Relaxed surfaces of Ba4HfO6 (R-3c)

Miller indices refer to the conventional cell with roughly a = 10.5 Å, c = 13.0 Å. A slab's termination, or an adsorbate's site, needn't be the most stable one. Unless it was free, the lattice is the bulk crystal's, which may come from another functional.

A (11-20) slab (16 Ba, 4 Hf and 24 O atoms), relaxed in r2SCAN+rVV10:
44
Lattice="7.3458 0 0 0.1685 10.4466 0 0 0 24.6923" pbc="T T F"
Ba 1.046 0.766 8.103
Ba 2.711 4.457 8.103
O 0.637 6.274 8.106
O 3.289 9.396 8.106
Ba 5.636 7.835 8.426
O 3.217 1.878 8.832
O 0.54 3.345 8.832
O 5.267 5.261 9.115
O 6.005 10.409 9.115
Ba 5.551 2.612 9.588
Ba 1.963 7.835 9.639
Hf 7.313 5.227 9.705
Hf 3.959 10.443 9.705
O 2.033 5.28 10.427
O 1.892 10.39 10.427
O 7.005 7.044 10.744
O 4.266 8.626 10.744
Ba 1.879 2.612 11.304
O 4.348 1.12 11.439
O 6.755 4.104 11.439
Ba 4.531 5.937 11.686
Ba 6.741 9.733 11.686
Ba 0.858 5.937 13.006
Ba 3.068 9.733 13.006
O 0.675 1.12 13.253
O 3.082 4.104 13.253
Ba 5.551 2.612 13.389
O 3.332 7.044 13.948
O 0.594 8.626 13.948
O 5.706 5.28 14.266
O 5.565 10.39 14.266
Hf 3.64 5.227 14.987
Hf 0.286 10.443 14.987
Ba 1.879 2.612 15.104
Ba 5.636 7.835 15.054
O 1.594 5.261 15.577
O 2.332 10.409 15.577
O 6.89 1.878 15.86
O 4.213 3.345 15.86
Ba 1.963 7.835 16.266
Ba 4.719 0.766 16.589
Ba 6.384 4.457 16.589
O 4.31 6.274 16.586
O 6.962 9.396 16.586

A (12-32) slab (32 Ba, 8 Hf and 48 O atoms), relaxed in r2SCAN+rVV10:
88
Lattice="10.448 0 0 0.1185 12.674 0 0 0 27.7715" pbc="T T F"
Ba 8.179 3.406 7.173
O 10.241 2.627 8.298
O 9.192 5.449 8.268
Ba 0.63 7.33 8.278
O 1.689 4.953 8.411
O 6.565 2.327 8.482
Ba 2.235 2.01 8.568
O 1.204 12.35 9.022
Ba 6.486 12.626 9.015
O 8.793 11.575 9.296
Hf 10.459 4.306 9.448
O 1.888 9.389 9.427
Hf 10.543 10.637 9.535
O 9.554 8.819 9.804
Ba 4.706 8.62 10.04
Ba 8.077 6.581 10.307
O 5.455 6.079 10.372
Ba 9.708 1.154 10.481
Ba 2.942 5.317 10.541
O 1.392 3.15 10.678
O 8.874 3.726 10.671
O 0.353 6.032 10.737
Ba 2.876 11.612 10.724
O 4.243 1.113 10.807
Ba 6.286 3.254 10.864
O 5.392 11 10.994
O 7.134 0.621 11.357
O 0.309 11.03 11.449
Ba 7.982 10.426 11.721
O 3.605 7.619 12.017
O 6.496 8.224 11.992
Ba 0.977 8.31 12.029
Hf 5.314 0.082 12.304
Hf 5.364 6.414 12.451
O 7.172 5.408 12.713
O 4.192 4.77 12.847
Ba 2.775 2.347 12.885
Ba 9.974 4.471 12.91
O 3.637 12.139 13.203
O 0.191 1.537 13.322
O 5.461 1.745 13.535
Ba 8.051 1.085 13.718
Ba 4.697 9.6 13.73
O 6.563 11.653 13.72
Ba 1.001 11.634 14.042
Ba 7.976 7.476 14.053
O 9.583 9.582 14.051
O 0.119 6.816 14.236
O 5.388 7.024 14.449
O 2.061 9.096 14.569
O 1.388 3.791 14.924
Ba 6.054 4.09 14.861
Ba 2.805 6.213 14.887
O 8.855 3.152 15.058
Hf 0.215 2.147 15.321
Hf 0.265 8.479 15.468
Ba 4.602 0.251 15.743
O 9.531 0.337 15.78
O 1.974 0.941 15.754
Ba 8.164 10.809 16.051
O 5.389 10.205 16.323
O 8.893 7.94 16.415
O 0.306 10.235 16.778
Ba 9.741 5.306 16.907
O 5.227 2.529 17.034
O 1.336 7.448 16.964
Ba 2.822 9.623 17.047
O 7.154 4.834 17.101
O 4.188 5.41 17.094
Ba 2.637 3.244 17.23
Ba 6.319 7.406 17.291
O 0.125 2.481 17.4
Ba 7.951 1.98 17.464
Ba 0.992 12.615 17.732
O 6.591 12.416 17.968
Hf 5.603 10.598 18.236
Hf 5.569 4.254 18.323
O 3.81 11.846 18.345
O 7.353 9.659 18.475
O 4.494 8.885 18.749
Ba 9.66 8.609 18.756
Ba 3.345 6.55 19.204
O 9.463 6.233 19.29
O 3.891 3.608 19.36
Ba 4.95 1.23 19.494
O 6.836 3.112 19.503
O 5.786 5.934 19.474
Ba 7.848 5.155 20.598

A (10-10) slab (32 Ba, 8 Hf and 48 O atoms), relaxed in r2SCAN+rVV10:
88
Lattice="10.3288 0 0 0 12.8684 0 0 0 27.9072" pbc="T T F"
Ba 5.486 3.351 8.039
Ba 4.843 9.785 8.039
O 4.25 5.433 8.112
O 6.079 11.867 8.112
O 4.012 1.47 8.426
O 6.317 7.904 8.426
Ba 2.135 5.511 9.37
Ba 8.194 11.945 9.37
Hf 5.119 0.149 9.489
O 6.803 1.469 9.501
Hf 5.21 6.583 9.489
O 3.526 7.903 9.501
Ba 8.648 3.157 9.705
O 6.875 5.206 9.687
Ba 1.681 9.591 9.705
O 3.454 11.641 9.687
Ba 2.022 1.116 9.885
Ba 8.306 7.55 9.885
O 9.641 0.926 10.783
O 0.688 7.36 10.783
O 0.963 3.394 10.883
O 9.366 9.829 10.883
O 4.017 5.332 10.954
O 6.312 11.766 10.954
O 4.417 1.127 11.277
O 5.912 7.561 11.277
O 8.609 3.397 12.169
O 1.72 9.832 12.169
Ba 6.91 1.138 12.278
Ba 3.419 7.572 12.278
Hf 10.326 2.146 12.441
Ba 6.545 5.306 12.43
Ba 0.022 5.377 12.404
Hf 0.003 8.58 12.441
Ba 3.783 11.74 12.43
Ba 10.307 11.811 12.404
O 1.672 0.93 12.58
Ba 3.406 3.24 12.553
O 8.657 7.364 12.58
Ba 6.923 9.674 12.553
O 9.31 0.955 13.765
O 1.018 7.389 13.765
O 0.684 3.398 13.929
O 9.645 9.832 13.929
O 5.848 3.037 13.978
O 4.481 9.471 13.978
O 4.146 5.479 14.142
O 6.183 11.913 14.142
O 6.837 5.504 15.327
O 3.492 11.939 15.327
Ba 8.57 3.194 15.355
Ba 1.759 9.629 15.355
Ba 1.381 1.128 15.477
Ba 5.186 1.057 15.503
Hf 5.161 4.289 15.466
Ba 5.143 7.491 15.503
Ba 8.948 7.563 15.477
Hf 5.167 10.723 15.466
Ba 1.746 5.296 15.63
Ba 8.583 11.731 15.63
O 3.445 3.037 15.738
O 6.884 9.471 15.738
O 9.582 5.308 16.631
O 0.747 11.742 16.631
O 9.181 1.102 16.953
O 6.128 3.04 17.024
O 1.148 7.536 16.953
O 4.201 9.474 17.024
O 4.476 5.508 17.124
O 5.852 11.942 17.124
Ba 7.187 5.318 18.023
Ba 3.142 11.752 18.023
O 1.711 1.228 18.22
Ba 3.483 3.277 18.202
O 8.618 7.662 18.22
Ba 6.845 9.711 18.202
O 1.639 4.965 18.406
Hf 10.284 6.285 18.418
O 8.69 11.4 18.406
Hf 0.045 12.719 18.418
Ba 7.299 0.924 18.537
Ba 3.029 7.358 18.537
O 9.176 4.965 19.482
O 1.153 11.399 19.482
O 9.414 1.001 19.795
O 0.915 7.435 19.795
Ba 0.321 3.084 19.868
Ba 10.007 9.518 19.868

A (01-11) slab (40 Ba, 10 Hf and 60 O atoms), relaxed in r2SCAN+rVV10 with the first 36 atoms held:
110
Lattice="10.3288 0 0 -5.1644 15.6719 0 0 0 28.0414" pbc="T T F"
O 6.873 8 11.831
Hf 0 3.641 12.184
O -1.709 14.953 12.538
Ba 3.3 4.662 12.594
O 9.65 1.726 12.779
O 4.486 2.093 12.814
O 4.134 7.329 12.796
Ba -1.436 9.745 12.797
Ba 5.164 9.745 12.797
O 4.134 12.161 12.797
Ba 3.3 14.828 12.999
O 8.62 4.537 13.055
Hf 5.164 0.178 13.409
Ba 1.864 1.199 13.818
O -3.456 11.49 13.762
O 1.03 3.866 14.02
Ba 0 6.282 14.021
Ba 6.601 6.282 14.021
O 1.03 8.698 14.022
O 0.679 13.935 14.003
O -4.486 14.302 14.038
Ba 1.864 11.365 14.223
O 6.873 1.074 14.279
Hf 5.164 12.387 14.633
O -1.709 8.027 14.987
Ba -1.864 13.408 15.042
O 4.134 0.404 15.244
Ba 5.164 2.819 15.245
Ba 8.892 2.819 15.245
O 4.134 5.235 15.246
O 4.486 10.472 15.227
O -0.679 10.839 15.262
Ba 3.3 7.902 15.448
O 3.456 13.283 15.503
Hf 0 8.924 15.857
O 6.873 4.564 16.211
Ba 0.088 8.392 7.534
O 4.056 15.302 7.784
O -1.232 10.331 7.861
Ba -1.992 12.721 8.099
O 5.574 12.164 8.573
O 3.299 3.181 8.721
Ba 5.447 4.275 8.753
O 1.535 9.765 8.764
Hf 5.198 14.093 8.774
Ba 1.782 15.325 9.039
O 0.364 12.614 9.14
O 6.355 6.894 9.216
O -3.378 14.85 9.25
Ba 1.607 4.662 9.289
Ba 6.902 9.438 9.299
O 6.237 1.964 9.426
Hf -0.084 10.612 9.692
Ba -0.175 1.385 9.874
Ba 3.304 11.28 9.882
O -0.694 8.574 10.005
O 3.449 6.147 10.131
Ba 3.69 1.266 10.293
O -0.965 3.641 10.334
O 4.467 9.061 10.429
O 4.197 14.273 10.439
O -1.895 11.414 10.533
Ba -1.912 6.167 10.678
Hf 5.122 7.028 10.848
O 1.619 2.705 11.261
Ba 1.895 8.089 11.289
O 5.843 5.168 11.506
O 0.919 10.747 11.477
Ba -0.05 13.202 11.603
O 1.059 15.536 11.608
O 0.773 5.583 11.67
Ba -3.721 13.295 11.732
Ba 6.989 2.674 11.803
Ba 7.002 9.913 16.247
Ba 1.519 14.934 16.325
O 0.807 6.992 16.374
O -4.085 12.677 16.423
O 1.04 1.785 16.484
Ba 5.147 15.119 16.463
Ba 1.841 4.4 16.592
O 5.79 7.396 16.66
O 1.616 9.864 16.778
Hf 5.183 5.513 17.138
O 8.476 1.007 17.418
Ba -1.823 6.3 17.456
O -0.696 3.879 17.626
O -0.951 13.955 17.615
O 4.506 3.426 17.671
O -0.957 8.88 17.71
Ba 3.713 11.291 17.737
Ba 3.242 0.995 17.846
O 3.421 6.09 18.132
Ba -0.19 11.18 18.181
Hf 0.096 2.171 18.467
O 6.316 10.617 18.632
Ba 7.113 2.961 18.654
Ba 1.612 7.86 18.733
O 1.806 13.303 18.748
O 0.641 0.035 18.848
O 6.198 5.516 18.915
O 1.826 2.958 19.048
Ba -3.323 12.961 19.005
O 3.415 9.261 19.219
Ba 5.588 8.329 19.317
Hf 0.106 14.147 19.265
O 5.624 0.407 19.394
Ba 3.719 4.285 19.846
Ba 3.412 15.471 19.839
O 9.13 2.117 19.983
O -1.056 12.953 20.255

A (10-11) slab (16 Ba, 4 Hf and 24 O atoms), relaxed in r2SCAN+rVV10 with the first 15 atoms held:
44
Lattice="7.3458 0 0 -0.0843 7.3453 0 0 0 29.634" pbc="T T F"
Ba 1.626 1.014 12.76
O 5.424 4.303 13.037
O 2.865 5.878 13.147
Hf 3.42 3.881 13.574
O 3.975 1.884 14.002
O 1.417 3.459 14.112
Ba 5.214 6.748 14.389
O 0.303 0.655 15.245
Ba 6.266 3.087 15.411
Ba 1.542 5.738 15.411
O 3.819 4.441 15.576
Ba 2.594 2.077 16.432
O 6.61 5.587 16.71
O 5.09 0.782 16.819
Hf 7.093 0.25 17.247
Ba 1.979 6.026 7.893
O 0.662 0.936 7.983
Ba 6.184 3.217 8.297
O 3.805 4.327 8.563
O 7.07 5.544 9.134
Ba 2.646 2.153 9.289
O 5.245 0.89 9.393
Hf 7.188 0.222 9.699
O 1.878 7.038 10.242
O 0.217 2.275 10.47
Ba 4.249 5.758 10.721
O 3.028 3.3 11.617
Ba 0.623 4.748 11.676
O 6.589 7.088 11.747
Ba 5.36 1.993 11.786
O 0.208 2.224 17.711
O 1.643 7.011 17.737
Ba 4.146 5.789 17.985
O 2.975 3.505 18.736
Ba 5.402 2.277 19.094
Ba 0.391 4.781 19.181
O 6.377 7.222 19.287
Ba 1.555 0.827 20.19
O 5.125 4.528 20.37
Hf 3.127 3.763 20.683
O 2.686 5.807 20.758
O 3.85 1.822 21.044
O 1.257 3.201 20.998
Ba 4.89 6.758 21.468

A (10-11) slab (32 Ba, 8 Hf and 48 O atoms), relaxed in r2SCAN+rVV10 with the first 36 atoms held:
88
Lattice="10.3288 0 0 0 10.448 0 0 0 30.4897" pbc="T T F"
Ba 7.028 4.662 12.594
Ba 1.864 9.886 12.594
O 1.709 4.273 12.871
O 6.873 9.497 12.871
O 6.194 1.977 12.981
O 1.03 7.201 12.981
Hf 5.164 0.178 13.409
Hf 0 5.402 13.409
O 9.299 3.603 13.837
O 4.134 8.827 13.837
O 3.456 1.306 13.946
O 8.62 6.53 13.946
Ba 8.465 0.917 14.223
Ba 3.3 6.141 14.223
O 0.679 0.127 15.079
O 5.843 5.351 15.079
Ba 1.436 2.819 15.245
Ba 5.164 2.819 15.245
Ba 0 8.043 15.245
Ba 6.601 8.043 15.245
O 5.843 0.288 15.411
O 0.679 5.512 15.411
Ba 8.465 4.721 16.266
Ba 3.3 9.945 16.266
O 3.456 4.333 16.544
O 8.62 9.557 16.544
O 9.299 2.036 16.653
O 4.134 7.26 16.653
Hf 0 0.237 17.081
Hf 5.164 5.461 17.081
O 6.194 3.662 17.509
O 1.03 8.886 17.509
O 1.709 1.365 17.618
O 6.873 6.589 17.618
Ba 7.028 0.977 17.896
Ba 1.864 6.201 17.896
Ba 4.257 3.218 7.356
O 5.95 4.903 8.007
Ba 7.745 7.602 8.017
O 9.652 6.229 8.303
O 4.865 1.588 8.901
Ba 8.336 4.369 9.018
O 3.321 4.517 9.18
Ba 3.27 10.011 9.157
O 4.098 7.455 9.381
O 8.386 9.488 9.445
O 9.088 1.889 9.543
Hf 4.933 5.685 9.566
Hf 10.085 0.107 9.946
Ba 1.351 6.36 9.875
O 0.946 8.904 9.968
O 1.567 1.154 10.231
O 6.868 6.432 10.222
Ba 6.792 0.853 10.397
Ba 3.616 2.77 11.31
O 9.561 5.23 11.448
O 4.746 5.176 11.548
O 4.401 10.376 11.461
Ba 0.082 2.793 11.579
Ba 8.864 7.895 11.587
Ba 5.216 7.915 11.71
O 9.69 0.142 11.865
O 4.526 0.273 18.624
Ba 0.051 2.948 18.78
Ba 3.7 2.968 18.902
O 9.91 5.686 18.942
Ba 5.247 8.069 18.911
O 9.566 0.487 19.028
O 4.397 5.632 19.042
Ba 8.781 8.093 19.179
Ba 1.627 10.01 20.092
O 1.703 4.431 20.267
O 6.732 9.709 20.258
Hf 4.92 0.307 20.544
O 6.111 1.959 20.522
Ba 6.515 4.502 20.615
Hf 10.098 5.178 20.924
O 3.924 8.974 20.947
O 3.221 1.375 21.045
O 9.263 3.408 21.109
Ba 8.435 0.851 21.333
O 8.486 6.346 21.31
Ba 3.172 6.494 21.471
O 10.029 9.275 21.589
O 4.488 4.633 22.187
Ba 2.581 3.26 22.473
O 0.785 5.959 22.483
Ba 9.422 7.645 23.134

A (11-20) slab (24 Ba, 6 Hf and 36 O atoms), relaxed in r2SCAN+rVV10 with the first 30 atoms held:
66
Lattice="7.3458 0 0 0.1685 10.4466 0 0 0 29.8567" pbc="T T F"
O 4.228 1.119 11.473
O 6.875 4.104 11.473
Ba 4.584 5.95 11.628
Ba 6.688 9.72 11.628
Ba 0.911 5.95 13.064
Ba 3.015 9.72 13.064
O 0.555 1.119 13.22
O 3.202 4.104 13.22
Ba 5.551 2.612 13.492
O 3.358 7.029 13.898
O 0.567 8.641 13.898
O 5.761 5.301 14.25
O 5.511 10.369 14.25
Hf 0 0 14.928
Ba 1.879 2.612 14.928
Hf 3.757 5.223 14.928
Ba 5.636 7.835 14.928
O 2.004 0.078 15.607
O 1.754 5.146 15.607
O 6.947 1.806 15.958
O 4.156 3.418 15.958
Ba 1.963 7.835 16.365
O 4.312 6.343 16.637
O 6.959 9.327 16.637
Ba 4.499 0.726 16.792
Ba 6.604 4.497 16.792
Ba 0.827 0.726 18.229
Ba 2.931 4.497 18.229
O 0.64 6.343 18.384
O 3.286 9.327 18.384
Ba 1.028 0.779 8.085
Ba 2.729 4.444 8.085
O 0.65 6.271 8.102
O 3.276 9.399 8.102
Ba 5.636 7.835 8.428
O 3.219 1.893 8.833
O 0.539 3.331 8.833
O 5.299 5.235 9.126
O 5.973 10.435 9.126
Ba 1.963 7.835 9.64
Hf 3.752 0.007 9.708
Ba 5.551 2.612 9.681
Hf 7.351 5.216 9.708
O 2.076 5.278 10.396
O 1.85 10.392 10.396
O 7.013 7.039 10.738
O 4.259 8.631 10.738
Ba 1.879 2.612 11.27
Ba 5.636 7.835 18.586
O 3.256 1.816 19.118
O 0.501 3.408 19.118
O 5.664 0.055 19.461
O 5.439 5.169 19.461
Hf 0.163 5.23 20.149
Hf 3.762 10.44 20.149
Ba 5.551 2.612 20.216
Ba 1.963 7.835 20.176
O 1.541 0.011 20.731
O 2.216 5.212 20.731
O 6.976 7.116 21.024
O 4.296 8.554 21.024
Ba 1.879 2.612 21.429
O 4.239 1.048 21.755
O 6.864 4.175 21.755
Ba 4.786 6.003 21.772
Ba 6.486 9.667 21.772

A (01-12) slab (16 Ba, 4 Hf and 24 O atoms), relaxed in r2SCAN+rVV10 with the first 16 atoms held:
44
Lattice="7.3458 0 0 0 10.3288 0 0 0 26.2466" pbc="T T F"
Ba 2.762 7.028 11.238
Ba 6.435 8.465 11.238
O 3.033 1.709 11.631
O 6.706 3.456 11.631
O 0.315 6.194 12.317
O 3.987 9.299 12.317
Ba 1.71 0 13.123
Ba 5.383 1.436 13.123
Ba 1.71 3.728 13.123
Ba 5.383 5.164 13.123
O 3.106 6.194 13.929
O 6.778 9.299 13.929
O 0.387 1.709 14.616
O 4.06 3.456 14.616
Ba 0.658 7.028 15.009
Ba 4.331 8.465 15.009
Ba 5.417 6.544 8.28
Ba 1.744 8.949 8.28
O 2.841 0.955 8.829
O 6.514 4.209 8.829
O 0.277 6.952 9.317
O 3.95 8.541 9.317
Ba 0.575 1.91 9.832
Ba 4.248 3.254 9.832
Hf 3.666 0.023 10.439
O 5.56 0.699 10.429
O 1.887 4.466 10.429
Hf 7.339 5.141 10.439
O 5.187 5.94 10.621
O 1.514 9.553 10.621
O 5.542 5.802 15.553
O 1.869 9.691 15.553
Hf 3.614 5.209 15.758
Hf 7.287 10.284 15.758
O 5.147 0.693 15.986
O 1.474 4.472 15.986
Ba 2.688 1.904 16.358
Ba 6.361 3.26 16.358
O 2.897 6.786 16.833
O 6.57 8.707 16.833
O 0.159 1.113 17.513
O 3.832 4.052 17.513
Ba 1.902 5.322 18.328
Ba 5.575 10.171 18.328

A (01-12) slab (16 Ba, 4 Hf and 24 O atoms), relaxed in r2SCAN+rVV10 with the first 16 atoms held:
44
Lattice="7.3458 0 0 0 10.3288 0 0 0 26.2466" pbc="T T F"
Ba 2.678 1.864 11.238
Ba 6.351 3.3 11.238
O 2.949 6.873 11.631
O 6.622 8.62 11.631
O 0.23 1.03 12.317
O 3.903 4.134 12.317
Ba 5.299 0 13.123
Ba 1.626 5.164 13.123
Ba 5.299 6.601 13.123
Ba 1.626 8.892 13.123
O 3.021 1.03 13.929
O 6.694 4.134 13.929
O 0.303 6.873 14.616
O 3.975 8.62 14.616
Ba 0.574 1.864 15.009
Ba 4.247 3.3 15.009
Ba 1.455 10.097 7.892
Ba 1.688 3.849 8.272
O 2.801 6.216 8.832
O 6.817 9.185 8.762
O 0.592 1.583 9.286
O 3.737 3.462 9.414
Ba 4.327 8.398 9.839
Ba 0.568 7.007 9.993
O 1.864 9.584 10.262
Hf 3.6 5.198 10.445
Hf 7.1 0.046 10.481
O 5.49 5.872 10.481
O 1.342 4.44 10.645
O 5.194 0.65 10.652
O 5.582 0.724 15.601
O 1.731 4.514 15.594
Hf 7.171 5.119 15.765
O 1.435 9.621 15.766
Hf 3.325 10.295 15.801
O 5.061 5.91 15.984
Ba 6.357 8.487 16.254
Ba 2.598 7.095 16.408
O 3.187 1.702 16.832
O 6.332 3.582 16.961
O 4.123 9.278 17.415
O 0.108 6.308 17.484
Ba 5.236 1.315 17.975
Ba 5.469 5.396 18.354

A (10-11) slab (48 Ba, 12 Hf and 72 O atoms), relaxed in r2SCAN+rVV10 with the first 36 atoms held:
132
Lattice="10.3288 0 0 0 10.448 0 0 0 37.8346" pbc="T T F"
Ba 8.465 4.721 16.266
Ba 3.3 9.945 16.266
O 3.456 4.333 16.544
O 8.62 9.557 16.544
O 9.299 2.036 16.653
O 4.134 7.26 16.653
Hf 0 0.237 17.081
Hf 5.164 5.461 17.081
O 6.194 3.662 17.509
O 1.03 8.886 17.509
O 1.709 1.365 17.618
O 6.873 6.589 17.618
Ba 7.028 0.977 17.896
Ba 1.864 6.201 17.896
O 4.486 0.186 18.752
O 9.65 5.41 18.752
Ba 0 2.879 18.917
Ba 3.728 2.879 18.917
Ba 5.164 8.103 18.917
Ba 8.892 8.103 18.917
O 9.65 0.347 19.083
O 4.486 5.571 19.083
Ba 7.028 4.781 19.939
Ba 1.864 10.005 19.939
O 1.709 4.392 20.216
O 6.873 9.616 20.216
O 6.194 2.095 20.326
O 1.03 7.319 20.326
Hf 5.164 0.296 20.753
Hf 0 5.52 20.753
O 9.299 3.721 21.181
O 4.134 8.945 21.181
O 3.456 1.424 21.291
O 8.62 6.648 21.291
Ba 8.465 1.036 21.568
Ba 3.3 6.26 21.568
Ba 4.293 3.217 7.374
O 5.987 4.9 8.042
Ba 7.754 7.56 8.028
O 9.663 6.186 8.297
O 4.871 1.583 8.931
Ba 8.356 4.335 9.075
O 3.353 4.506 9.196
Ba 3.286 9.973 9.171
O 4.124 7.435 9.434
O 8.428 9.456 9.437
O 9.112 1.867 9.605
Hf 4.968 5.669 9.609
Ba 1.368 6.348 9.833
Hf 10.112 0.075 9.966
O 0.978 8.877 9.964
O 1.59 1.124 10.235
O 6.9 6.434 10.265
Ba 6.804 0.802 10.39
Ba 3.685 2.733 11.292
O 9.633 5.186 11.447
O 4.379 10.295 11.483
Ba 0.157 2.745 11.61
O 4.787 5.14 11.577
Ba 8.871 7.872 11.599
Ba 5.215 7.864 11.792
O 9.721 0.094 11.889
Ba 1.884 9.817 12.643
Ba 7.107 4.69 12.682
O 6.14 1.981 12.803
O 1.002 7.208 12.937
O 6.852 9.48 12.904
O 1.764 4.268 12.982
Hf 5.146 0.192 13.403
Hf 0.076 5.387 13.387
O 3.443 1.289 13.924
O 9.339 3.578 13.868
O 4.154 8.825 13.946
O 8.616 6.495 13.957
Ba 8.461 0.925 14.204
Ba 3.273 6.113 14.23
O 0.678 0.124 15.085
O 5.836 5.381 15.056
Ba 5.123 2.86 15.163
Ba 10.304 8.043 15.233
Ba 1.427 2.804 15.255
Ba 6.595 8.079 15.292
O 5.867 0.375 15.383
O 0.707 5.552 15.416
O 5.871 5.429 22.418
O 0.703 0.158 22.452
Ba 1.431 2.903 22.542
Ba 5.139 2.938 22.602
Ba 6.591 8.178 22.579
O 5.843 0.409 22.749
Ba 10.288 8.121 22.671
O 0.671 5.6 22.779
Ba 8.437 4.869 23.604
Ba 3.296 10.056 23.631
O 9.319 2.156 23.889
O 3.451 4.486 23.878
O 8.608 9.692 23.911
O 4.174 7.403 23.966
Hf 10.311 0.342 24.431
Hf 5.24 5.594 24.448
O 1.688 1.501 24.931
O 6.166 3.774 24.898
O 6.929 6.714 24.853
O 0.975 9 25.032
Ba 7.049 1.165 25.192
Ba 1.943 6.291 25.153
O 4.556 0.439 25.945
Ba 0.051 3.117 26.042
Ba 3.706 3.109 26.236
Ba 5.321 8.236 26.225
O 9.951 5.842 26.258
O 9.544 0.686 26.352
O 4.469 5.795 26.387
Ba 8.849 8.248 26.543
Ba 1.64 10.179 27.444
O 1.735 4.547 27.569
O 6.754 9.857 27.6
Hf 4.948 0.458 27.868
O 6.142 2.104 27.87
Ba 6.532 4.633 28.001
Hf 10.133 5.313 28.225
O 3.947 9.114 28.23
O 3.263 1.525 28.397
O 9.288 3.546 28.4
O 8.518 6.475 28.638
Ba 8.451 1.008 28.663
Ba 3.192 6.646 28.76
O 10.035 9.398 28.904
O 4.499 4.795 29.537
Ba 2.59 3.421 29.806
O 0.822 6.081 29.792
Ba 9.458 7.764 30.46
